Relaxed surfaces of RuNbO4 (I41md)

Miller indices refer to the conventional cell with roughly a = 6.9 Å, c = 5.9 Å. A slab's termination, or an adsorbate's site, needn't be the most stable one. Unless it was free, the lattice is the bulk crystal's, which may come from another functional.

A (100) slab with H added as an adsorbate (1 H, 12 Nb, 48 O and 12 Ru atoms, net moment 5.3 μB), relaxed in RPBE with the first 44 atoms held:
73
Lattice="5.8616 6.8929 0 -5.8616 6.8929 0 0 0 24.6072" pbc="T T F"
O 0.061 3.446 6.187
O 0.061 10.339 6.187
O -2.918 3.446 6.295
O -2.918 10.339 6.295
Nb -1.381 3.446 7.295
Nb -1.381 10.339 7.295
O -1.546 5.58 7.447
O 4.316 5.58 7.447
O -1.546 8.206 7.447
O 4.316 8.206 7.447
O -4.354 5.455 7.51
O 1.508 5.455 7.51
O -4.354 8.331 7.51
O 1.508 8.331 7.51
Ru -5.804 6.893 7.634
Ru 0.057 6.893 7.634
Ru 1.482 3.446 7.692
Ru 1.482 10.339 7.692
Nb -3.05 6.893 7.833
Nb 2.812 6.893 7.833
O -0.158 3.446 9.003
O -0.158 10.339 9.003
O 2.803 3.446 9.102
O 2.803 10.339 9.102
O -0.058 6.893 9.553
O 5.803 6.893 9.553
O -3.036 6.893 9.708
O 2.826 6.893 9.708
O -1.493 1.995 11.054
O 1.353 2.032 11.054
Nb -0.212 3.446 11.054
Ru 2.891 3.446 11.054
O -1.493 4.898 11.054
O 1.353 4.861 11.054
Nb -4.705 6.893 11.054
Ru -1.488 6.893 11.054
Nb 1.157 6.893 11.054
Ru 4.374 6.893 11.054
O -1.493 8.888 11.054
O 1.353 8.925 11.054
Nb -0.212 10.339 11.054
Ru 2.891 10.339 11.054
O -1.493 11.791 11.054
O 1.353 11.754 11.054
O -3.039 6.893 12.398
O 2.822 6.892 12.398
O -0.061 6.892 12.555
O 5.8 6.894 12.555
O 2.808 10.339 13.012
O -0.134 3.446 13.146
O 2.912 3.446 13.074
O -0.128 10.339 13.092
Nb -3.08 6.877 14.268
Nb 2.781 6.909 14.268
Ru 1.462 10.339 14.385
Ru 1.473 3.446 14.534
Ru -5.836 6.889 14.483
Ru 0.025 6.897 14.483
O -4.381 5.445 14.598
O 1.489 5.463 14.637
O -4.373 8.322 14.637
O 1.48 8.341 14.598
Nb -1.752 10.339 14.646
O -1.58 5.581 14.679
O 4.261 5.565 14.662
O -1.601 8.221 14.662
O 4.281 8.205 14.679
Nb -1.419 3.446 14.823
O -0.035 10.339 15.821
O 2.901 10.339 15.834
O -0.01 3.446 15.973
O 2.918 3.446 16.044
H 0.197 10.339 16.76

A (100) slab with H added as an adsorbate (1 H, 12 Nb, 48 O and 12 Ru atoms, net moment 4.7 μB), relaxed in RPBE with the first 44 atoms held:
73
Lattice="5.8616 6.8929 0 -5.8616 6.8929 0 0 0 24.6072" pbc="T T F"
O 0.061 3.446 6.187
O 0.061 10.339 6.187
O -2.918 3.446 6.295
O -2.918 10.339 6.295
Nb -1.381 3.446 7.295
Nb -1.381 10.339 7.295
O -1.546 5.58 7.447
O 4.316 5.58 7.447
O -1.546 8.206 7.447
O 4.316 8.206 7.447
O -4.354 5.455 7.51
O 1.508 5.455 7.51
O -4.354 8.331 7.51
O 1.508 8.331 7.51
Ru -5.804 6.893 7.634
Ru 0.057 6.893 7.634
Ru 1.482 3.446 7.692
Ru 1.482 10.339 7.692
Nb -3.05 6.893 7.833
Nb 2.812 6.893 7.833
O -0.158 3.446 9.003
O -0.158 10.339 9.003
O 2.803 3.446 9.102
O 2.803 10.339 9.102
O -0.058 6.893 9.553
O 5.803 6.893 9.553
O -3.036 6.893 9.708
O 2.826 6.893 9.708
O -1.493 1.995 11.054
O 1.353 2.032 11.054
Nb -0.212 3.446 11.054
Ru 2.891 3.446 11.054
O -1.493 4.898 11.054
O 1.353 4.861 11.054
Nb -4.705 6.893 11.054
Ru -1.488 6.893 11.054
Nb 1.157 6.893 11.054
Ru 4.374 6.893 11.054
O -1.493 8.888 11.054
O 1.353 8.925 11.054
Nb -0.212 10.339 11.054
Ru 2.891 10.339 11.054
O -1.493 11.791 11.054
O 1.353 11.754 11.054
O -3.039 6.893 12.403
O 2.824 6.884 12.403
O -0.058 6.898 12.559
O 5.8 6.881 12.557
O 2.804 3.455 13.012
O -0.096 3.448 13.074
O -0.149 10.345 13.114
O 2.918 10.341 13.116
Nb -3.093 6.893 14.271
Nb 2.783 6.89 14.269
Ru 1.458 3.444 14.398
Ru -5.839 6.881 14.492
Ru 0.031 6.907 14.495
Ru 1.419 10.339 14.511
O -4.385 5.453 14.614
O -4.397 8.334 14.597
O 1.484 8.33 14.618
O 1.475 5.458 14.655
O 4.261 5.512 14.701
O -1.598 5.615 14.691
O 4.262 8.179 14.692
O -1.597 8.278 14.661
Nb -1.266 10.318 14.739
Nb -1.561 3.453 14.759
O -0.006 3.451 15.772
O 2.908 10.341 15.937
O -2.968 10.291 15.957
O -0.004 10.335 16.048
H 2.707 4.126 16.572

A (100) slab (12 Nb, 48 O and 12 Ru atoms, net moment 5.3 μB), relaxed in RPBE with the first 44 atoms held:
72
Lattice="5.8616 6.8929 0 -5.8616 6.8929 0 0 0 24.6072" pbc="T T F"
O 0.061 3.446 6.187
O 0.061 10.339 6.187
O -2.918 3.446 6.295
O -2.918 10.339 6.295
Nb -1.381 3.446 7.295
Nb -1.381 10.339 7.295
O -1.546 5.58 7.447
O 4.316 5.58 7.447
O -1.546 8.206 7.447
O 4.316 8.206 7.447
O -4.354 5.455 7.51
O 1.508 5.455 7.51
O -4.354 8.331 7.51
O 1.508 8.331 7.51
Ru -5.804 6.893 7.634
Ru 0.057 6.893 7.634
Ru 1.482 3.446 7.692
Ru 1.482 10.339 7.692
Nb -3.05 6.893 7.833
Nb 2.812 6.893 7.833
O -0.158 3.446 9.003
O -0.158 10.339 9.003
O 2.803 3.446 9.102
O 2.803 10.339 9.102
O -0.058 6.893 9.553
O 5.803 6.893 9.553
O -3.036 6.893 9.708
O 2.826 6.893 9.708
O -1.493 1.995 11.054
O 1.353 2.032 11.054
Nb -0.212 3.446 11.054
Ru 2.891 3.446 11.054
O -1.493 4.898 11.054
O 1.353 4.861 11.054
Nb -4.705 6.893 11.054
Ru -1.488 6.893 11.054
Nb 1.157 6.893 11.054
Ru 4.374 6.893 11.054
O -1.493 8.888 11.054
O 1.353 8.925 11.054
Nb -0.212 10.339 11.054
Ru 2.891 10.339 11.054
O -1.493 11.791 11.054
O 1.353 11.754 11.054
O -3.04 6.893 12.394
O 2.822 6.893 12.394
O -0.065 6.886 12.556
O 5.796 6.9 12.556
O 2.792 10.339 13.008
O -0.158 3.446 13.121
O 2.906 3.446 13.082
O -0.096 10.339 13.056
Nb -3.078 6.887 14.268
Nb 2.784 6.898 14.268
Ru 1.449 10.339 14.398
Ru 1.447 3.446 14.482
Ru -5.836 6.892 14.475
Ru 0.026 6.893 14.475
O -4.383 5.455 14.584
O 1.484 5.454 14.609
O -4.378 8.331 14.609
O 1.479 8.331 14.584
O -1.568 5.579 14.663
O 4.269 5.589 14.655
O -1.593 8.197 14.655
O 4.294 8.207 14.663
Nb -1.598 10.339 14.747
Nb -1.373 3.446 14.815
O -0.018 10.339 15.73
O 2.904 10.339 15.768
O 0.011 3.446 15.99
O 2.904 3.446 15.959

A (100) slab with O2H added as an adsorbate (1 H, 12 Nb, 50 O and 12 Ru atoms, net moment 4.7 μB), relaxed in RPBE with the first 44 atoms held:
75
Lattice="5.8616 6.8929 0 -5.8616 6.8929 0 0 0 24.6072" pbc="T T F"
O 0.061 3.446 6.187
O 0.061 10.339 6.187
O -2.918 3.446 6.295
O -2.918 10.339 6.295
Nb -1.381 3.446 7.295
Nb -1.381 10.339 7.295
O -1.546 5.58 7.447
O 4.316 5.58 7.447
O -1.546 8.206 7.447
O 4.316 8.206 7.447
O -4.354 5.455 7.51
O 1.508 5.455 7.51
O -4.354 8.331 7.51
O 1.508 8.331 7.51
Ru -5.804 6.893 7.634
Ru 0.057 6.893 7.634
Ru 1.482 3.446 7.692
Ru 1.482 10.339 7.692
Nb -3.05 6.893 7.833
Nb 2.812 6.893 7.833
O -0.158 3.446 9.003
O -0.158 10.339 9.003
O 2.803 3.446 9.102
O 2.803 10.339 9.102
O -0.058 6.893 9.553
O 5.803 6.893 9.553
O -3.036 6.893 9.708
O 2.826 6.893 9.708
O -1.493 1.995 11.054
O 1.353 2.032 11.054
Nb -0.212 3.446 11.054
Ru 2.891 3.446 11.054
O -1.493 4.898 11.054
O 1.353 4.861 11.054
Nb -4.705 6.893 11.054
Ru -1.488 6.893 11.054
Nb 1.157 6.893 11.054
Ru 4.374 6.893 11.054
O -1.493 8.888 11.054
O 1.353 8.925 11.054
Nb -0.212 10.339 11.054
Ru 2.891 10.339 11.054
O -1.493 11.791 11.054
O 1.353 11.754 11.054
O 2.821 6.896 12.342
O -3.049 6.897 12.386
O -0.071 6.892 12.528
O 5.795 6.898 12.54
O 2.821 3.428 13.009
O 2.803 10.346 12.992
O -0.159 3.447 13.078
O -0.132 10.34 13.074
Nb -3.07 6.886 14.26
Ru 1.447 3.456 14.39
O 1.485 5.458 14.426
Ru -5.787 6.893 14.438
O 1.455 8.327 14.397
Ru 1.445 10.308 14.372
O 4.37 5.543 14.514
O 4.388 8.244 14.536
O -4.359 5.436 14.586
O -1.574 5.578 14.599
Nb 2.822 6.881 14.581
O -1.584 8.214 14.607
O -4.367 8.342 14.599
Ru 0.011 6.91 14.684
Nb -1.395 3.405 14.764
Nb -1.462 10.373 14.766
O 2.897 10.297 15.734
O 2.898 3.488 15.803
O 0.015 10.311 15.829
O 0.034 3.474 15.885
O 0.047 6.884 16.423
O 2.807 6.93 16.479
H 1.994 6.867 17.019

A (100) slab with O2H added as an adsorbate (1 H, 12 Nb, 50 O and 12 Ru atoms, net moment 3.5 μB), relaxed in RPBE with the first 44 atoms held:
75
Lattice="5.8616 6.8929 0 -5.8616 6.8929 0 0 0 24.6072" pbc="T T F"
O 0.061 3.446 6.187
O 0.061 10.339 6.187
O -2.918 3.446 6.295
O -2.918 10.339 6.295
Nb -1.381 3.446 7.295
Nb -1.381 10.339 7.295
O -1.546 5.58 7.447
O 4.316 5.58 7.447
O -1.546 8.206 7.447
O 4.316 8.206 7.447
O -4.354 5.455 7.51
O 1.508 5.455 7.51
O -4.354 8.331 7.51
O 1.508 8.331 7.51
Ru -5.804 6.893 7.634
Ru 0.057 6.893 7.634
Ru 1.482 3.446 7.692
Ru 1.482 10.339 7.692
Nb -3.05 6.893 7.833
Nb 2.812 6.893 7.833
O -0.158 3.446 9.003
O -0.158 10.339 9.003
O 2.803 3.446 9.102
O 2.803 10.339 9.102
O -0.058 6.893 9.553
O 5.803 6.893 9.553
O -3.036 6.893 9.708
O 2.826 6.893 9.708
O -1.493 1.995 11.054
O 1.353 2.032 11.054
Nb -0.212 3.446 11.054
Ru 2.891 3.446 11.054
O -1.493 4.898 11.054
O 1.353 4.861 11.054
Nb -4.705 6.893 11.054
Ru -1.488 6.893 11.054
Nb 1.157 6.893 11.054
Ru 4.374 6.893 11.054
O -1.493 8.888 11.054
O 1.353 8.925 11.054
Nb -0.212 10.339 11.054
Ru 2.891 10.339 11.054
O -1.493 11.791 11.054
O 1.353 11.754 11.054
O 2.816 6.894 12.342
O -3.051 6.891 12.385
O -0.076 6.887 12.526
O 5.794 6.901 12.541
O 2.882 3.43 13.044
O -0.095 10.345 13.049
O 2.806 10.35 12.996
O -0.151 3.444 13.088
Nb -3.088 6.89 14.257
Ru 1.42 3.471 14.419
O 1.455 5.45 14.43
Ru -5.803 6.889 14.442
O 1.452 8.325 14.388
Ru 1.426 10.311 14.365
O 4.347 5.542 14.502
O 4.374 8.241 14.536
O -4.378 5.433 14.582
O -1.582 5.576 14.611
Nb 2.817 6.897 14.577
O -1.604 8.202 14.599
O -4.374 8.348 14.596
Ru 0.004 6.896 14.687
Nb -1.571 10.374 14.73
Nb -1.399 3.42 14.77
O -0.03 10.301 15.735
O 2.875 10.293 15.723
O -0.003 3.469 15.926
O 2.87 3.489 15.871
O 0.036 6.912 16.426
O 2.787 6.898 16.474
H 1.966 6.877 17.008

A (100) slab with O2H added as an adsorbate (1 H, 12 Nb, 50 O and 12 Ru atoms, net moment 5.3 μB), relaxed in RPBE with the first 44 atoms held:
75
Lattice="5.8616 6.8929 0 -5.8616 6.8929 0 0 0 24.6072" pbc="T T F"
O 0.061 3.446 6.187
O 0.061 10.339 6.187
O -2.918 3.446 6.295
O -2.918 10.339 6.295
Nb -1.381 3.446 7.295
Nb -1.381 10.339 7.295
O -1.546 5.58 7.447
O 4.316 5.58 7.447
O -1.546 8.206 7.447
O 4.316 8.206 7.447
O -4.354 5.455 7.51
O 1.508 5.455 7.51
O -4.354 8.331 7.51
O 1.508 8.331 7.51
Ru -5.804 6.893 7.634
Ru 0.057 6.893 7.634
Ru 1.482 3.446 7.692
Ru 1.482 10.339 7.692
Nb -3.05 6.893 7.833
Nb 2.812 6.893 7.833
O -0.158 3.446 9.003
O -0.158 10.339 9.003
O 2.803 3.446 9.102
O 2.803 10.339 9.102
O -0.058 6.893 9.553
O 5.803 6.893 9.553
O -3.036 6.893 9.708
O 2.826 6.893 9.708
O -1.493 1.995 11.054
O 1.353 2.032 11.054
Nb -0.212 3.446 11.054
Ru 2.891 3.446 11.054
O -1.493 4.898 11.054
O 1.353 4.861 11.054
Nb -4.705 6.893 11.054
Ru -1.488 6.893 11.054
Nb 1.157 6.893 11.054
Ru 4.374 6.893 11.054
O -1.493 8.888 11.054
O 1.353 8.925 11.054
Nb -0.212 10.339 11.054
Ru 2.891 10.339 11.054
O -1.493 11.791 11.054
O 1.353 11.754 11.054
O -3.033 6.886 12.406
O 2.812 6.89 12.377
O -0.083 6.872 12.531
O 5.801 6.891 12.556
O 2.812 3.413 12.988
O 2.821 10.394 12.989
O -0.157 3.429 13.088
O -0.166 10.378 13.086
Nb -3.019 6.896 14.283
O 1.481 8.387 14.293
Ru 1.474 3.447 14.379
O 1.493 5.417 14.378
Nb 2.799 6.899 14.431
Ru 1.466 10.35 14.37
Ru -5.776 6.899 14.464
Ru 0.11 6.911 14.486
O -4.334 5.466 14.645
O 4.368 5.576 14.639
O 4.367 8.218 14.616
O -4.33 8.331 14.614
O -1.51 5.596 14.68
O -1.522 8.213 14.653
Nb -1.383 3.437 14.793
Nb -1.379 10.367 14.798
O 2.933 3.472 15.773
O 2.923 10.305 15.765
O 0.067 3.455 15.89
O 0.067 10.265 15.909
O 2.266 7.016 16.44
O 0.786 7.031 16.529
H 0.644 7.947 16.858

A (100) slab with CO added as an adsorbate (1 C, 6 Nb, 25 O and 6 Ru atoms, net moment 2.2 μB), relaxed in RPBE with the first 24 atoms held:
38
Lattice="5.8616 0 0 0 6.8929 0 0 0 24.6072" pbc="T T F"
O 0.061 3.446 6.187
O 2.944 3.446 6.295
Nb 4.48 3.446 7.295
O 4.316 1.313 7.447
O 4.316 5.58 7.447
O 1.508 1.438 7.51
O 1.508 5.455 7.51
Ru 0.057 0 7.634
Ru 1.482 3.446 7.692
Nb 2.812 0 7.833
O 5.704 3.446 9.003
O 2.803 3.446 9.102
O 5.803 0 9.553
O 2.826 0 9.708
Nb 1.157 0 11.054
Ru 4.374 0 11.054
O 1.353 2.032 11.054
O 4.369 1.995 11.054
Ru 2.891 3.446 11.054
Nb 5.649 3.446 11.054
O 1.353 4.861 11.054
O 4.369 4.898 11.054
O 2.826 0 12.399
O 5.803 0 12.554
O 2.832 3.446 13.019
O 5.707 3.446 13.102
Nb 2.774 -0.001 14.273
Ru 1.436 3.446 14.399
O 1.498 1.462 14.502
O 1.499 5.43 14.502
Ru 0.032 -0.001 14.725
O 4.264 1.316 14.685
O 4.264 5.576 14.685
Nb 4.397 3.446 14.792
O 2.866 3.446 15.811
O 5.859 3.446 15.873
C 0.145 6.892 16.563
O 0.208 6.891 17.722

A (100) slab with N added as an adsorbate (1 N, 12 Nb, 48 O and 12 Ru atoms, net moment 3.3 μB), relaxed in RPBE with the first 44 atoms held:
73
Lattice="5.8616 6.8929 0 -5.8616 6.8929 0 0 0 24.6072" pbc="T T F"
O 0.061 3.446 6.187
O 0.061 10.339 6.187
O -2.918 3.446 6.295
O -2.918 10.339 6.295
Nb -1.381 3.446 7.295
Nb -1.381 10.339 7.295
O -1.546 5.58 7.447
O 4.316 5.58 7.447
O -1.546 8.206 7.447
O 4.316 8.206 7.447
O -4.354 5.455 7.51
O 1.508 5.455 7.51
O -4.354 8.331 7.51
O 1.508 8.331 7.51
Ru -5.804 6.893 7.634
Ru 0.057 6.893 7.634
Ru 1.482 3.446 7.692
Ru 1.482 10.339 7.692
Nb -3.05 6.893 7.833
Nb 2.812 6.893 7.833
O -0.158 3.446 9.003
O -0.158 10.339 9.003
O 2.803 3.446 9.102
O 2.803 10.339 9.102
O -0.058 6.893 9.553
O 5.803 6.893 9.553
O -3.036 6.893 9.708
O 2.826 6.893 9.708
O -1.493 1.995 11.054
O 1.353 2.032 11.054
Nb -0.212 3.446 11.054
Ru 2.891 3.446 11.054
O -1.493 4.898 11.054
O 1.353 4.861 11.054
Nb -4.705 6.893 11.054
Ru -1.488 6.893 11.054
Nb 1.157 6.893 11.054
Ru 4.374 6.893 11.054
O -1.493 8.888 11.054
O 1.353 8.925 11.054
Nb -0.212 10.339 11.054
Ru 2.891 10.339 11.054
O -1.493 11.791 11.054
O 1.353 11.754 11.054
O -3.035 6.893 12.403
O 2.86 6.893 12.392
O -0.038 6.893 12.512
O 5.815 6.893 12.549
O 2.805 3.475 13.006
O 2.8 10.311 13.003
O -0.177 3.47 13.12
O -0.175 10.315 13.119
Nb 2.991 6.893 14.248
Nb -3.091 6.893 14.265
Ru 1.482 3.497 14.424
Ru 1.484 10.288 14.422
Ru -5.796 6.892 14.486
O -4.344 5.429 14.567
O 1.518 5.595 14.627
O 1.519 8.19 14.627
O -4.345 8.357 14.567
O 4.339 5.534 14.696
O -1.534 5.618 14.722
O -1.535 8.167 14.722
O 4.34 8.252 14.695
Nb -1.351 3.49 14.825
Nb -1.357 10.296 14.821
Ru 0.005 6.893 15.117
O -2.91 3.431 15.796
O -2.911 10.353 15.799
O 0.077 3.492 15.948
O 0.076 10.294 15.939
N 0.055 6.894 16.723

A (100) slab (12 Nb, 48 O and 12 Ru atoms, net moment 4.4 μB), relaxed in RPBE with the first 44 atoms held:
72
Lattice="5.8616 6.8929 0 -5.8616 6.8929 0 0 0 24.6072" pbc="T T F"
O 0.061 3.446 6.187
O 0.061 10.339 6.187
O -2.918 3.446 6.295
O -2.918 10.339 6.295
Nb -1.381 3.446 7.295
Nb -1.381 10.339 7.295
O -1.546 5.58 7.447
O 4.316 5.58 7.447
O -1.546 8.206 7.447
O 4.316 8.206 7.447
O -4.354 5.455 7.51
O 1.508 5.455 7.51
O -4.354 8.331 7.51
O 1.508 8.331 7.51
Ru -5.804 6.893 7.634
Ru 0.057 6.893 7.634
Ru 1.482 3.446 7.692
Ru 1.482 10.339 7.692
Nb -3.05 6.893 7.833
Nb 2.812 6.893 7.833
O -0.158 3.446 9.003
O -0.158 10.339 9.003
O 2.803 3.446 9.102
O 2.803 10.339 9.102
O -0.058 6.893 9.553
O 5.803 6.893 9.553
O -3.036 6.893 9.708
O 2.826 6.893 9.708
O -1.493 1.995 11.054
O 1.353 2.032 11.054
Nb -0.212 3.446 11.054
Ru 2.891 3.446 11.054
O -1.493 4.898 11.054
O 1.353 4.861 11.054
Nb -4.705 6.893 11.054
Ru -1.488 6.893 11.054
Nb 1.157 6.893 11.054
Ru 4.374 6.893 11.054
O -1.493 8.888 11.054
O 1.353 8.925 11.054
Nb -0.212 10.339 11.054
Ru 2.891 10.339 11.054
O -1.493 11.791 11.054
O 1.353 11.754 11.054
O -3.036 6.893 12.398
O 2.825 6.893 12.398
O -0.058 6.892 12.555
O 5.802 6.894 12.556
O 2.812 3.446 13.012
O 2.802 10.34 13.005
O -0.162 3.445 13.108
O -0.158 10.341 13.105
Nb -3.047 6.893 14.273
Nb 2.809 6.893 14.273
Ru 1.479 3.444 14.42
Ru 1.481 10.341 14.414
Ru -5.808 6.893 14.474
Ru 0.054 6.893 14.476
O -4.354 5.457 14.593
O 1.505 5.452 14.589
O -4.355 8.329 14.596
O 1.505 8.333 14.586
O -1.547 5.578 14.667
O 4.313 5.579 14.663
O -1.548 8.207 14.665
O 4.314 8.207 14.665
Nb -1.379 3.443 14.815
Nb -1.393 10.342 14.808
O -2.923 3.447 15.807
O -2.922 10.339 15.818
O 0.058 3.443 15.931
O 0.056 10.342 15.911
